Relaxed crystal structures

K2VTe3O12 (R-3m), relaxed in r2SCAN:
{"group": "R-3m", "cell": {"a": 7.154, "c": 17.079}, "sites": [["K", "6c", 0, 0, 0.3663], ["V", "3a", 0, 0, 0], ["Te", "9d", 0.5, 0, 0.5], ["O", "18h", 0.1295, 0.8705, 0.9397], ["O", "18h", 0.1317, 0.8683, 0.1936]]}

KAsTeO6 (P-31c), no spin, relaxed in r2SCAN:
{"group": "P-31c", "cell": {"a": 5.012, "c": 12.06}, "sites": [["K", "2b", 0, 0, 0], ["As", "2c", "1/3", "2/3", 0.25], ["Te", "2d", "2/3", "1/3", 0.25], ["O", "12i", 0.0122, 0.3877, 0.1618]]}

V3O2Te4 (C2/m), relaxed in r2SCAN:
{"group": "C2/m", "cell": {"a": 14.839, "b": 3.191, "c": 11.183, "beta": 120.71}, "sites": [["V", "2a", 0, 0, 0], ["V", "4i", 0.3012, 0, 0.6317], ["O", "4i", 0.2718, 0, 0.4277], ["Te", "4i", 0.0134, 0, 0.2627], ["Te", "4i", 0.3217, 0, 0.8916]]}
